Relaxed structures from a DFT study of these cases:
- an O vacancy near the interface of amorphous Al2O3 on bixbyite In2O3(001)
- an O vacancy with added H near the interface of amorphous Al2O3 on bixbyite In2O3(001)

They can include metastable forms and reference structures, such as a clean host or a free molecule. Learned potentials proposed many of the starting structures, and made any amorphous part.

A periodic cell (Al44HIn48O137, charge +1), relaxed in r2SCAN:
230
Lattice="10.1571 0 0 0 10.1571 0 0 0 26.5713" pbc="T T T"
O 6.51 4.055 0.119
O 1.98 4.53 0.285
O 3.891 9.493 0.341
In 2.687 7.795 0.955
In 7.889 2.716 1.118
In 0.096 4.977 1.089
In 7.61 7.774 1.141
In 0.221 9.857 1.069
In 5.301 0.593 1.246
In 2.717 2.797 1.246
In 5.352 5.452 1.25
O 9.319 1.263 2.098
O 1.203 6.458 2.139
O 6.315 9.116 2.133
O 4.212 4.052 2.234
O 4.011 6.809 2.332
O 1.722 9.187 2.412
O 8.743 4.156 2.485
O 6.794 6.359 2.524
O 9.076 8.681 2.466
O 3.669 1.35 2.55
O 6.509 1.763 2.624
O 1.372 3.648 2.686
In 7.825 0.14 3.325
In 2.658 5.262 3.314
In 0.473 7.775 3.648
In 9.973 2.693 3.69
In 5.514 7.78 3.667
In 4.916 2.692 3.767
In 2.657 0.17 3.993
In 7.78 5.239 4.062
O 1.339 1.712 4.837
O 6.432 3.692 4.847
O 9.093 6.828 4.807
O 3.994 8.739 4.759
O 8.73 1.286 4.878
O 3.647 4.151 4.912
O 1.718 6.366 4.879
O 6.781 9.211 4.86
O 6.305 6.452 5.242
O 1.234 9.123 5.209
O 4.093 1.352 5.285
O 9.186 4.043 5.269
In 0.135 0.502 6.224
In 2.673 2.716 6.227
In 7.756 2.705 6.239
In 5.204 4.913 6.246
In 0.138 5.601 6.217
In 2.652 7.79 6.207
In 7.738 7.794 6.214
In 5.218 9.983 6.21
O 6.316 1.376 7.224
O 1.242 4.056 7.198
O 4.077 6.454 7.195
O 9.159 9.135 7.192
O 3.62 9.219 7.539
O 1.692 1.296 7.583
O 6.774 4.131 7.591
O 8.703 6.362 7.565
O 1.311 6.83 7.647
O 6.393 8.767 7.634
O 9.084 1.738 7.655
O 4.007 3.678 7.689
In 7.725 0.184 8.425
In 2.652 5.254 8.414
In 4.836 7.812 8.735
In 0.46 2.718 8.75
In 5.561 2.729 8.806
In 9.908 7.784 8.758
In 2.648 0.167 9.09
In 7.74 5.247 9.112
O 6.377 6.835 9.835
O 4 1.736 9.918
O 9.076 3.648 9.916
O 3.597 6.396 9.95
O 1.286 8.765 9.872
O 6.779 1.306 10.02
O 1.664 4.147 9.965
O 8.677 9.219 9.953
O 1.209 1.362 10.342
O 4.056 9.157 10.321
O 6.356 4.076 10.388
O 9.134 6.437 10.353
In 5.17 0.534 11.328
In 2.629 2.694 11.271
In 0.083 4.873 11.306
In 5.188 5.666 11.265
In 2.63 7.808 11.264
In 7.668 7.796 11.285
In 0.08 9.999 11.291
In 7.78 2.712 11.366
O 4.047 4.103 12.107
O 1.188 6.405 12.308
O 6.258 9.171 12.256
O 9.182 1.367 12.448
O 9.075 8.727 12.632
O 1.63 9.156 12.625
O 1.325 3.623 12.715
O 6.648 6.452 12.655
O 3.93 6.907 12.716
O 3.614 1.354 12.78
O 6.428 1.821 12.81
O 8.782 4.121 12.765
In 7.717 0.054 13.439
In 2.639 5.247 13.381
In 4.851 2.881 13.693
In 0.345 7.661 13.777
In 10.113 2.716 14.002
In 5.383 7.789 13.982
In 2.553 0.033 14.148
In 7.539 5.149 14.117
O 3.614 4.07 14.818
O 8.832 6.798 14.786
O 6.962 8.88 14.909
O 4.305 9.427 14.871
O 1.127 1.242 15.046
O 2.177 6.319 15.201
O 8.74 0.765 15.255
O 1.056 8.764 15.434
O 5.957 1.871 15.586
O 8.777 3.441 15.603
O 4.964 6.379 15.698
Al 8.079 7.983 15.896
Al 7.787 2.018 15.972
O 1.128 3.678 16.027
Al 0.067 0.005 16.111
Al 4.814 0.354 16.146
H 5.537 2.597 16.131
Al 3.531 5.339 16.096
O 3.48 1.429 16.392
Al 6.168 5.356 16.491
Al 1.878 2.164 16.63
Al 9.903 4.517 16.707
Al 1.512 7.052 16.701
O 9.121 8.931 17.001
O 4.954 4.114 17.052
O 10.104 6.251 17.092
O 7.025 7.267 17.147
O 0.698 1 17.505
O 7.652 4.836 17.456
O 5.673 9.86 17.505
O 2.783 5.97 17.625
O 7.493 1.953 17.682
O 1.424 8.33 18.022
O 2.418 2.948 18.3
Al 4.199 3.208 18.413
O 9.758 3.857 18.413
Al 7.836 6.303 18.427
Al 8.026 3.406 18.536
Al 5.892 8.202 18.488
Al 9.87 8.27 18.501
Al 6.547 0.753 18.736
O 4.175 7.921 18.857
Al 0.828 0.758 19.27
O 5.001 1.772 19.289
O 6.349 6.55 19.321
Al 2.648 8.671 19.276
Al 1.131 3.627 19.351
Al 3.312 6.135 19.376
O 9.014 7.03 19.516
O 6.936 9.299 19.485
O 4.308 4.529 19.6
O 2.518 0.241 19.668
O 9.795 9.627 19.663
O 6.921 3.876 19.753
O 7.676 1.384 20.11
O 0.382 2.208 20.203
O 1.915 4.924 20.236
O 2.183 7.341 20.318
Al 5.981 5.326 20.572
Al 3.959 1.012 20.726
Al 8.254 9.85 20.697
Al 6.519 2.565 20.962
O 4.367 6.272 21.154
Al 8.608 6.814 21.325
Al 3.742 4.218 21.384
O 3.119 2.474 21.456
Al 9.337 2.277 21.621
O 5.54 1.232 21.726
O 7.349 5.685 21.715
Al 1.708 6.173 21.661
O 3.764 9.506 21.739
O 5.482 3.953 21.787
O 7.905 8.399 21.815
O 9.209 0.549 22.047
O 10.097 6.13 22.025
O 7.813 2.963 22.115
Al 4.025 7.72 22.154
O 0.204 3.414 22.529
O 2.56 4.675 22.655
Al 1.888 2.874 22.821
O 1.534 0.992 22.934
O 2.454 7.35 22.867
Al 6.97 4.256 23.091
Al 2.975 0.002 23.184
Al 0.057 0.088 23.421
Al 9.995 4.966 23.43
Al 6.953 8.324 23.367
Al 5.749 1.206 23.48
O 5.237 7.763 23.472
O 0.142 8.574 23.947
O 6.923 10.051 23.983
O 4.13 0.941 24.114
O 6.187 2.754 24.155
O 8.459 4.695 24.174
O 6.151 5.423 24.156
O 7.975 7.397 24.435
Al 1.791 7.717 24.545
O 1.712 3.169 24.605
O 0.908 5.879 24.564
O 2.518 9.371 24.643
O 9.532 1.077 24.786
Al 4.856 6.382 24.886
Al 2.368 4.889 25.183
O 4.147 4.61 25.317
Al 7.509 5.816 25.271
Al 7.955 0.387 25.377
Al 9.471 7.8 25.402
O 3.165 6.831 25.459
Al 0.507 2.28 25.579
Al 5.3 3.285 25.582
Al 3.248 0.494 25.744
O 6.046 6.757 26.285
O 0.902 8.097 26.321
O 8.631 9.176 26.306
O 4.244 2.028 26.431
O 1.618 1.19 26.531
O 6.962 1.206 26.512
O 8.815 6.365 26.543
O 9.615 3.249 26.556

A periodic cell (Al44HIn48O137, charge +3), relaxed in r2SCAN:
230
Lattice="10.1571 0 0 0 10.1571 0 0 0 26.5713" pbc="T T T"
O 6.513 4.051 0.122
O 1.988 4.527 0.306
O 3.894 9.482 0.345
In 2.69 7.79 0.957
In 7.893 2.711 1.12
In 0.098 4.972 1.102
In 0.226 9.853 1.073
In 5.303 0.585 1.249
In 7.617 7.771 1.15
In 2.721 2.786 1.254
In 5.366 5.445 1.268
O 9.324 1.26 2.102
O 1.206 6.455 2.147
O 6.319 9.112 2.139
O 4.216 4.046 2.239
O 4.014 6.805 2.337
O 1.726 9.184 2.418
O 8.745 4.15 2.493
O 6.801 6.36 2.535
O 9.08 8.68 2.475
O 3.674 1.344 2.555
O 6.513 1.761 2.629
O 1.379 3.642 2.696
In 7.829 0.14 3.321
In 2.66 5.262 3.308
In 0.478 7.777 3.647
In 9.974 2.691 3.683
In 5.513 7.781 3.661
In 4.922 2.688 3.764
In 2.658 0.171 3.99
In 7.787 5.241 4.061
O 1.338 1.715 4.844
O 9.101 6.829 4.815
O 3.999 8.741 4.767
O 8.73 1.286 4.884
O 6.432 3.699 4.85
O 3.648 4.158 4.917
O 1.725 6.364 4.889
O 6.783 9.217 4.864
O 6.307 6.459 5.248
O 1.238 9.124 5.218
O 4.089 1.358 5.292
O 9.194 4.045 5.276
In 0.137 0.509 6.211
In 2.668 2.727 6.21
In 7.762 2.711 6.222
In 5.203 4.922 6.228
In 0.147 5.604 6.206
In 2.658 7.794 6.199
In 7.741 7.801 6.195
In 5.219 9.984 6.192
O 6.313 1.381 7.213
O 1.239 4.067 7.226
O 4.082 6.456 7.212
O 9.162 9.146 7.189
O 3.626 9.225 7.549
O 1.686 1.314 7.596
O 6.772 4.134 7.594
O 8.711 6.377 7.57
O 6.403 8.769 7.642
O 9.081 1.753 7.665
O 3.996 3.683 7.688
O 1.328 6.834 7.661
In 7.727 0.196 8.39
In 2.66 5.258 8.407
In 0.457 2.728 8.745
In 4.844 7.813 8.714
In 9.924 7.803 8.723
In 5.547 2.727 8.759
In 2.655 0.195 9.074
In 7.737 5.263 9.084
O 9.072 3.67 9.938
O 6.367 6.832 9.854
O 1.287 8.799 9.863
O 8.684 9.25 9.943
O 6.768 1.312 9.997
O 3.987 1.784 9.957
O 1.686 4.159 10.004
O 3.614 6.371 9.986
O 9.141 6.464 10.349
O 4.065 9.175 10.313
O 1.206 1.404 10.374
O 6.316 4.082 10.373
In 2.646 7.839 11.218
In 7.672 7.826 11.213
In 5.171 0.56 11.284
In 2.623 2.73 11.308
In 7.719 2.74 11.323
In 0.09 4.899 11.271
In 5.201 5.633 11.274
In 0.074 10.028 11.251
O 1.228 6.417 12.245
O 6.252 9.181 12.227
O 9.127 1.392 12.423
O 4.109 4.084 12.357
O 6.731 6.433 12.647
O 9.021 8.764 12.623
O 1.623 9.172 12.611
O 3.96 6.917 12.707
O 3.533 1.335 12.8
O 6.368 1.854 12.769
O 1.342 3.7 12.797
O 8.727 4.182 12.77
In 7.666 0.115 13.42
In 2.69 5.343 13.398
In 0.318 7.694 13.615
In 4.719 2.702 13.847
In 5.463 7.826 13.843
In 9.997 2.736 13.886
In 2.511 0.059 14.188
In 7.655 5.316 14.18
O 4.274 9.303 14.848
O 6.964 8.887 14.871
O 0.988 1.345 15.014
O 8.924 6.819 14.972
O 3.478 4.357 15.149
O 1.84 6.521 15.099
O 5.856 5.817 15.215
O 8.623 0.785 15.31
O 0.94 8.955 15.283
O 5.886 1.79 15.438
O 8.568 3.529 15.445
Al 7.6 2.057 15.916
Al 7.969 8.003 15.949
Al 4.838 0.333 16.038
Al 10.113 0.119 16.068
O 3.353 1.321 16.081
O 1.027 3.691 16.104
Al 4.673 5.097 16.274
Al 2.038 5.153 16.288
Al 0.969 7.54 16.397
Al 1.819 2.083 16.608
H 5.385 2.859 16.567
Al 9.638 4.462 16.835
O 9.301 8.71 16.939
O 0.483 5.941 17.074
O 5.115 3.598 17.171
O 7.001 7.498 17.29
O 3.371 5.649 17.417
O 0.668 0.948 17.502
O 7.984 4.867 17.509
O 5.612 9.918 17.486
O 7.42 1.982 17.639
O 1.368 8.298 17.98
O 2.407 2.859 18.242
O 9.79 3.586 18.416
Al 7.621 6.286 18.415
Al 5.85 8.252 18.509
Al 4.146 3.072 18.585
Al 8.018 3.355 18.604
Al 9.836 8.263 18.63
Al 6.505 0.783 18.725
O 4.128 7.875 18.748
Al 2.627 8.629 19.21
Al 0.825 0.721 19.298
O 4.955 1.671 19.347
Al 1.129 3.54 19.376
Al 3.413 6.101 19.368
O 6.213 6.54 19.359
O 8.934 6.976 19.452
O 6.847 9.358 19.534
O 2.505 0.181 19.643
O 4.3 4.446 19.648
O 9.738 9.639 19.685
O 6.875 3.889 19.755
O 7.689 1.441 20.055
O 1.888 4.929 20.089
O 2.179 7.301 20.241
O 0.45 2.14 20.281
Al 5.987 5.319 20.635
Al 8.186 9.88 20.738
Al 3.994 0.935 20.793
Al 6.544 2.569 21.001
O 4.347 6.255 21.141
Al 8.606 6.798 21.314
Al 3.784 4.156 21.431
O 3.149 2.424 21.467
Al 1.712 6.142 21.601
O 5.597 1.205 21.75
Al 9.368 2.267 21.667
O 7.355 5.682 21.732
O 5.505 3.938 21.833
O 7.894 8.385 21.8
O 3.769 9.486 21.753
O 10.104 6.113 21.985
O 9.17 0.543 22.067
O 7.845 2.973 22.117
Al 4.026 7.696 22.179
O 0.217 3.417 22.539
O 2.53 4.651 22.564
Al 1.888 2.852 22.832
O 2.436 7.33 22.826
O 1.518 0.973 22.93
Al 7 4.228 23.144
Al 2.959 10.143 23.198
Al 0.042 0.07 23.436
Al 10.008 4.974 23.428
Al 6.96 8.298 23.38
Al 5.758 1.179 23.515
O 5.245 7.731 23.471
O 0.141 8.557 23.945
O 6.928 10.023 24.001
O 4.121 0.937 24.107
O 6.21 2.732 24.17
O 8.483 4.686 24.189
O 6.17 5.405 24.172
O 7.989 7.378 24.44
Al 1.79 7.691 24.532
O 1.724 3.171 24.606
O 0.928 5.872 24.551
O 2.526 9.343 24.646
O 9.531 1.075 24.789
Al 4.866 6.355 24.902
Al 2.373 4.893 25.217
O 4.147 4.586 25.287
Al 7.521 5.804 25.294
Al 7.96 0.376 25.393
O 3.168 6.806 25.447
Al 9.478 7.792 25.415
Al 0.511 2.279 25.583
Al 5.305 3.271 25.591
Al 3.247 0.481 25.754
O 6.05 6.746 26.294
O 0.911 8.083 26.321
O 8.641 9.168 26.315
O 4.245 2.015 26.433
O 1.621 1.181 26.527
O 6.961 1.2 26.518
O 9.622 3.247 26.563
O 8.823 6.359 26.556

A periodic cell (Al44HIn48O137, charge +3), relaxed in r2SCAN:
230
Lattice="10.1571 0 0 0 10.1571 0 0 0 26.5713" pbc="T T T"
O 6.506 4.038 0.133
O 1.984 4.525 0.31
O 3.889 9.477 0.343
In 2.688 7.783 0.953
In 7.891 2.702 1.123
In 0.092 4.967 1.099
In 0.226 9.846 1.072
In 5.301 0.575 1.249
In 7.613 7.763 1.151
In 2.72 2.779 1.252
In 5.361 5.436 1.265
O 9.323 1.249 2.108
O 6.315 9.101 2.146
O 4.216 4.035 2.247
O 1.204 6.443 2.151
O 4.012 6.795 2.337
O 1.725 9.172 2.423
O 8.748 4.137 2.499
O 6.801 6.345 2.539
O 9.079 8.668 2.479
O 3.674 1.332 2.56
O 6.515 1.746 2.635
O 1.384 3.626 2.703
In 7.828 0.125 3.324
In 2.662 5.247 3.308
In 0.479 7.762 3.648
In 9.979 2.672 3.685
In 5.515 7.761 3.663
In 4.925 2.672 3.766
In 2.665 0.15 3.992
In 7.788 5.22 4.064
O 9.107 6.804 4.818
O 4.004 8.717 4.777
O 8.736 1.262 4.893
O 1.343 1.693 4.852
O 6.439 3.672 4.864
O 3.653 4.138 4.927
O 1.73 6.342 4.895
O 6.788 9.195 4.872
O 1.247 9.1 5.226
O 4.101 1.333 5.298
O 9.2 4.02 5.285
O 6.31 6.434 5.255
In 0.144 0.483 6.215
In 2.679 2.701 6.211
In 7.773 2.683 6.234
In 5.211 4.891 6.237
In 0.157 5.574 6.209
In 2.664 7.767 6.207
In 7.748 7.775 6.195
In 5.227 9.956 6.201
O 6.323 1.349 7.233
O 1.253 4.038 7.238
O 4.088 6.42 7.225
O 9.171 9.118 7.193
O 1.708 1.282 7.601
O 6.776 4.099 7.612
O 8.716 6.348 7.569
O 3.643 9.191 7.562
O 9.098 1.722 7.681
O 4.007 3.642 7.705
O 1.339 6.798 7.671
O 6.415 8.735 7.654
In 7.738 0.163 8.399
In 2.673 5.221 8.421
In 4.86 7.768 8.722
In 9.929 7.769 8.72
In 0.495 2.689 8.753
In 5.557 2.691 8.781
In 2.68 0.174 9.082
In 7.739 5.238 9.084
O 1.303 8.771 9.845
O 9.105 3.649 9.913
O 6.361 6.773 9.869
O 8.691 9.211 9.95
O 6.783 1.273 10.024
O 4.013 1.753 10.01
O 1.717 4.118 10.035
O 3.633 6.313 10.009
O 9.144 6.424 10.345
O 4.079 9.141 10.317
O 1.251 1.378 10.396
O 6.33 4.03 10.405
In 2.655 7.802 11.199
In 7.664 7.774 11.21
In 0.102 9.989 11.232
In 5.175 0.504 11.316
In 7.793 2.705 11.285
In 0.102 4.866 11.271
In 5.204 5.56 11.327
In 2.667 2.712 11.368
O 1.219 6.399 12.22
O 6.27 9.129 12.256
O 9.178 1.344 12.421
O 4.12 4.037 12.525
O 9.055 8.685 12.596
O 1.626 9.122 12.595
O 6.476 1.71 12.693
O 6.731 6.392 12.657
O 3.962 6.919 12.706
O 1.356 3.686 12.841
O 8.716 4.144 12.757
O 3.562 1.334 12.891
In 2.669 5.39 13.398
In 7.775 10.154 13.428
H 6.234 1.826 13.64
In 0.321 7.64 13.635
In 9.974 2.73 13.904
In 5.459 7.785 13.893
In 7.614 5.282 14.206
In 2.481 10.151 14.172
In 4.196 2.763 14.328
O 6.97 8.886 14.9
O 4.236 9.269 14.886
O 1.014 1.377 15.025
O 8.896 6.794 14.976
O 1.763 6.583 15.094
O 5.937 1.674 15.164
O 3.388 4.509 15.218
O 5.804 5.913 15.22
O 8.622 0.848 15.306
O 0.899 9.004 15.264
O 8.517 3.564 15.427
Al 7.518 2.104 15.906
Al 4.891 0.34 15.978
O 3.405 1.456 15.956
Al 7.962 7.974 15.97
Al 10.099 0.168 16.072
O 1.004 3.745 16.104
Al 2.005 5.236 16.326
Al 4.699 5.139 16.364
Al 0.905 7.608 16.415
Al 1.807 2.138 16.622
Al 9.624 4.504 16.848
O 9.319 8.685 16.936
O 5.148 3.638 17.066
O 0.458 5.995 17.103
O 6.995 7.514 17.319
O 3.33 5.744 17.448
O 0.687 0.971 17.5
O 7.984 4.895 17.512
O 5.604 9.963 17.463
O 7.421 1.986 17.622
O 1.368 8.349 17.983
O 2.446 2.89 18.208
O 9.793 3.6 18.41
Al 7.607 6.292 18.445
Al 4.25 3.144 18.464
Al 5.845 8.277 18.529
Al 8.008 3.364 18.593
Al 6.49 0.823 18.711
Al 9.845 8.258 18.657
O 4.131 7.922 18.776
Al 2.624 8.649 19.226
Al 0.821 0.729 19.302
O 4.969 1.723 19.343
Al 1.154 3.541 19.358
Al 3.404 6.118 19.364
O 6.205 6.578 19.386
O 8.927 6.983 19.472
O 6.833 9.401 19.528
O 2.504 0.205 19.64
O 4.306 4.471 19.631
O 9.726 9.655 19.68
O 6.884 3.926 19.751
O 7.698 1.478 20.041
O 1.9 4.918 20.106
O 2.14 7.306 20.222
O 0.453 2.154 20.271
Al 5.96 5.334 20.636
Al 8.172 9.904 20.733
Al 3.991 0.966 20.77
Al 6.526 2.592 20.983
O 4.32 6.277 21.136
Al 8.591 6.806 21.328
Al 3.753 4.156 21.396
O 3.134 2.426 21.472
Al 9.351 2.285 21.647
Al 1.707 6.147 21.601
O 5.596 1.215 21.738
O 7.33 5.699 21.744
O 3.762 9.5 21.742
O 5.48 3.949 21.822
O 7.882 8.402 21.795
O 10.094 6.119 21.988
O 9.16 0.561 22.059
O 7.827 2.989 22.108
Al 4.019 7.712 22.18
O 0.206 3.42 22.538
O 2.525 4.657 22.569
Al 1.879 2.86 22.831
O 2.425 7.342 22.82
O 1.507 0.981 22.934
Al 6.986 4.239 23.135
Al 2.954 0.001 23.188
Al 0.029 0.082 23.429
Al 10.003 4.976 23.427
Al 6.95 8.308 23.375
Al 5.754 1.19 23.503
O 5.237 7.738 23.474
O 0.135 8.569 23.945
O 6.92 10.031 23.999
O 4.118 0.944 24.103
O 6.203 2.739 24.168
O 8.474 4.693 24.184
O 6.16 5.408 24.178
O 7.982 7.387 24.436
Al 1.786 7.699 24.525
O 1.715 3.176 24.607
O 0.92 5.878 24.553
O 2.529 9.347 24.636
O 9.522 1.076 24.791
Al 4.859 6.359 24.904
Al 2.367 4.894 25.217
O 4.143 4.59 25.307
Al 7.518 5.812 25.285
Al 7.953 0.375 25.392
O 3.161 6.809 25.445
Al 9.474 7.797 25.411
Al 0.506 2.277 25.582
Al 5.3 3.27 25.592
Al 3.246 0.477 25.747
O 6.048 6.746 26.299
O 0.908 8.089 26.322
O 8.635 9.167 26.318
O 4.243 2.01 26.435
O 1.618 1.179 26.526
O 6.957 1.193 26.523
O 9.618 3.241 26.568
O 8.82 6.359 26.552

A periodic cell (Al44HIn48O137, charge +3), relaxed in r2SCAN:
230
Lattice="10.1571 0 0 0 10.1571 0 0 0 26.5713" pbc="T T T"
O 6.515 4.048 0.123
O 1.993 4.531 0.31
O 3.896 9.48 0.348
In 2.692 7.789 0.953
In 7.896 2.71 1.116
In 0.098 4.972 1.098
In 7.617 7.769 1.146
In 0.228 9.851 1.07
In 5.305 0.586 1.248
In 2.723 2.785 1.251
In 5.365 5.444 1.263
O 9.325 1.259 2.101
O 6.32 9.112 2.138
O 4.216 4.047 2.239
O 1.203 6.454 2.15
O 4.013 6.805 2.336
O 1.725 9.182 2.42
O 8.745 4.151 2.491
O 6.799 6.361 2.532
O 9.079 8.679 2.476
O 3.675 1.343 2.556
O 6.513 1.761 2.63
O 1.381 3.64 2.695
In 7.828 0.14 3.318
In 2.658 5.263 3.305
In 0.476 7.778 3.647
In 9.972 2.693 3.679
In 5.509 7.784 3.657
In 4.921 2.689 3.762
In 2.654 0.173 3.989
In 7.786 5.245 4.056
O 1.333 1.718 4.844
O 6.428 3.706 4.847
O 9.097 6.833 4.82
O 3.995 8.742 4.77
O 8.727 1.29 4.881
O 3.643 4.163 4.915
O 1.723 6.367 4.894
O 6.778 9.222 4.865
O 6.303 6.465 5.245
O 1.234 9.128 5.221
O 4.082 1.362 5.293
O 9.192 4.051 5.275
In 0.131 0.514 6.208
In 2.66 2.733 6.206
In 7.758 2.718 6.216
In 5.196 4.931 6.222
In 0.141 5.61 6.209
In 2.653 7.799 6.203
In 7.734 7.806 6.194
In 5.211 9.985 6.191
O 6.308 1.385 7.197
O 1.234 4.074 7.23
O 4.08 6.464 7.222
O 9.155 9.152 7.189
O 1.677 1.321 7.596
O 6.766 4.147 7.588
O 8.702 6.388 7.579
O 6.394 8.768 7.649
O 3.618 9.231 7.557
O 9.075 1.76 7.663
O 3.988 3.693 7.68
O 1.318 6.842 7.668
In 7.72 0.202 8.381
In 2.654 5.264 8.409
In 0.451 2.734 8.744
In 5.537 2.735 8.739
In 4.834 7.823 8.73
In 9.911 7.813 8.728
In 2.639 0.202 9.076
In 7.721 5.28 9.086
O 3.967 1.803 9.939
O 9.065 3.69 9.924
O 6.351 6.85 9.904
O 1.268 8.808 9.874
O 8.67 9.258 9.946
O 6.757 1.327 9.966
O 1.684 4.165 10.012
O 3.599 6.377 9.992
O 4.046 9.188 10.325
O 1.193 1.41 10.379
O 6.304 4.102 10.357
O 9.122 6.476 10.37
In 2.622 7.846 11.22
In 7.668 7.844 11.235
In 5.156 0.6 11.264
In 2.616 2.73 11.321
In 7.708 2.756 11.296
In 0.09 4.905 11.269
In 5.179 5.62 11.284
In 0.048 10.044 11.26
O 6.244 9.217 12.211
O 1.206 6.426 12.268
O 9.102 1.413 12.408
O 4.11 4.07 12.383
O 8.984 8.799 12.648
O 1.599 9.178 12.627
O 6.327 1.898 12.695
O 8.739 4.193 12.746
O 6.678 6.425 12.742
O 3.95 6.919 12.695
O 3.519 1.318 12.794
O 1.331 3.695 12.809
In 7.611 0.197 13.446
In 2.686 5.334 13.388
In 0.291 7.723 13.623
In 5.419 7.937 13.765
In 4.68 2.655 13.919
In 9.976 2.716 13.897
In 2.494 0.065 14.2
In 7.726 5.325 14.172
O 6.934 8.907 14.861
O 4.218 9.252 14.886
O 0.979 1.332 15.018
O 8.899 6.869 14.985
O 3.509 4.333 15.13
O 1.918 6.515 15.089
O 8.628 0.865 15.287
O 5.948 1.578 15.265
O 0.885 8.93 15.327
O 8.512 3.573 15.416
O 5.857 5.861 15.471
Al 7.511 2.086 15.919
Al 7.994 8.106 15.946
Al 4.856 0.323 16.023
O 3.361 1.316 15.998
Al 10.081 0.151 16.096
O 1.018 3.675 16.078
H 6.288 6.433 16.178
Al 2.042 5.121 16.262
Al 4.636 4.899 16.399
Al 1.125 7.514 16.394
Al 1.847 2.073 16.609
Al 9.647 4.466 16.831
O 0.492 5.95 17.017
O 9.178 8.882 17.007
O 5.215 3.516 17.177
O 6.972 7.425 17.202
O 3.32 5.609 17.432
O 0.702 0.952 17.511
O 8.005 4.877 17.502
O 5.608 9.891 17.483
O 7.476 1.938 17.64
O 1.354 8.302 17.973
O 2.453 2.845 18.22
O 9.803 3.582 18.397
Al 7.648 6.282 18.42
Al 4.246 3.055 18.525
Al 5.835 8.243 18.5
Al 8.015 3.35 18.577
Al 9.816 8.317 18.607
Al 6.525 0.767 18.712
O 4.115 7.851 18.716
Al 2.63 8.613 19.214
Al 0.854 0.725 19.309
Al 1.16 3.526 19.343
O 6.222 6.541 19.327
O 4.99 1.645 19.369
Al 3.386 6.054 19.369
O 8.943 7.003 19.428
O 6.892 9.325 19.491
O 2.527 0.167 19.641
O 4.302 4.415 19.661
O 9.774 9.649 19.714
O 6.899 3.883 19.752
O 7.697 1.415 20.064
O 1.881 4.929 20.062
O 2.181 7.291 20.24
O 0.472 2.15 20.278
Al 5.984 5.312 20.614
Al 8.203 9.879 20.738
Al 4.019 0.923 20.793
Al 6.556 2.552 20.993
O 4.364 6.261 21.121
Al 8.613 6.803 21.307
Al 3.803 4.113 21.428
O 3.165 2.394 21.489
Al 1.718 6.129 21.594
Al 9.378 2.267 21.66
O 7.355 5.69 21.709
O 5.615 1.191 21.762
O 5.522 3.929 21.832
O 7.9 8.387 21.797
O 3.78 9.476 21.753
O 10.107 6.107 21.976
O 9.18 0.546 22.072
O 7.855 2.972 22.11
Al 4.034 7.685 22.172
O 0.224 3.409 22.548
O 2.539 4.637 22.537
Al 1.895 2.842 22.833
O 2.445 7.314 22.823
O 1.526 0.967 22.94
Al 7.003 4.223 23.133
Al 2.971 10.14 23.196
Al 0.049 0.067 23.438
Al 10.011 4.969 23.422
Al 6.965 8.295 23.377
Al 5.769 1.173 23.521
O 5.25 7.726 23.471
O 0.148 8.552 23.944
O 6.936 10.016 24.008
O 4.131 0.929 24.114
O 6.219 2.728 24.173
O 8.485 4.685 24.18
O 6.174 5.401 24.166
O 7.994 7.375 24.437
O 0.935 5.864 24.544
Al 1.797 7.686 24.524
O 1.737 3.169 24.608
O 2.534 9.336 24.642
O 9.539 1.068 24.796
Al 4.871 6.354 24.895
Al 2.379 4.891 25.22
O 4.152 4.585 25.286
Al 7.526 5.801 25.286
Al 7.966 0.372 25.395
O 3.172 6.802 25.447
Al 9.483 7.789 25.412
Al 0.518 2.277 25.58
Al 5.309 3.269 25.589
Al 3.251 0.475 25.751
O 6.055 6.743 26.29
O 0.915 8.079 26.321
O 8.646 9.162 26.317
O 4.25 2.015 26.434
O 1.626 1.178 26.527
O 6.968 1.194 26.522
O 9.629 3.245 26.562
O 8.826 6.354 26.553
